Relaxed point defects in Hf3SiC (Cmcm)

Each is one defect in a periodic cell, named by the atoms that it adds and removes. Nearby atoms may have rearranged, and its site needn't be the most stable one. Unless it was free, the lattice is the bulk crystal's, which may come from another functional.

Mg in place of one Hf atom (C12Hf35MgSi12), relaxed in r2SCAN:
60
Lattice="-10.2791 0 0 5.1395 5.5206 8.6725 0 22.0825 17.345" pbc="T T T"
Si -8.551 2.725 2.197
Si -5.14 2.741 2.164
Si -1.728 2.725 2.197
Hf -6.855 4.062 3.882
Hf -3.424 4.062 3.882
Hf 0 4.057 3.921
C -8.57 5.515 4.341
C -1.709 5.515 4.341
Hf -5.14 4.923 6.503
Hf -1.724 4.9 6.508
Hf 1.724 4.9 6.508
Hf -6.859 6.972 8.213
Hf -3.42 6.972 8.213
Hf 0 6.973 8.226
C -1.717 5.535 8.677
C 1.717 5.535 8.677
C -5.14 5.551 8.683
Mg -5.14 9.613 9.148
Hf -1.716 9.595 9.121
Hf 1.716 9.595 9.121
Hf -6.864 11.666 10.827
Hf -3.416 11.666 10.827
Hf 0 11.671 10.831
Si -8.562 13.792 10.838
Si -5.14 13.777 10.827
Si -1.717 13.792 10.838
Hf -6.856 15.1 12.565
Hf -3.423 15.1 12.565
Hf 0 15.094 12.576
C 0 11.029 12.997
C -8.57 16.553 13.025
C -5.14 16.554 13.012
C -1.709 16.553 13.025
Hf -5.14 12.488 13.448
Hf -1.721 12.493 13.434
Hf 1.721 12.493 13.434
Si 0 13.774 15.105
Si -3.428 13.825 15.183
Si 3.428 13.825 15.183
Hf -5.14 15.93 15.178
Hf -1.706 15.924 15.193
Hf 1.706 15.924 15.193
Hf -6.843 18.038 16.885
Hf -3.436 18.038 16.885
Hf 0 17.981 16.912
C -5.14 16.564 17.34
C -1.75 16.596 17.333
C 1.75 16.596 17.333
Hf -5.14 20.636 17.79
Hf -1.709 20.635 17.788
Hf 1.709 20.635 17.788
Hf -6.851 22.699 19.524
Hf -3.428 22.699 19.524
Hf 0 22.684 19.53
Hf -5.14 23.521 22.144
Hf -1.717 23.532 22.131
Hf 1.717 23.532 22.131
Si -3.437 24.873 23.841
Si 0 24.873 23.836
Si 3.437 24.873 23.841
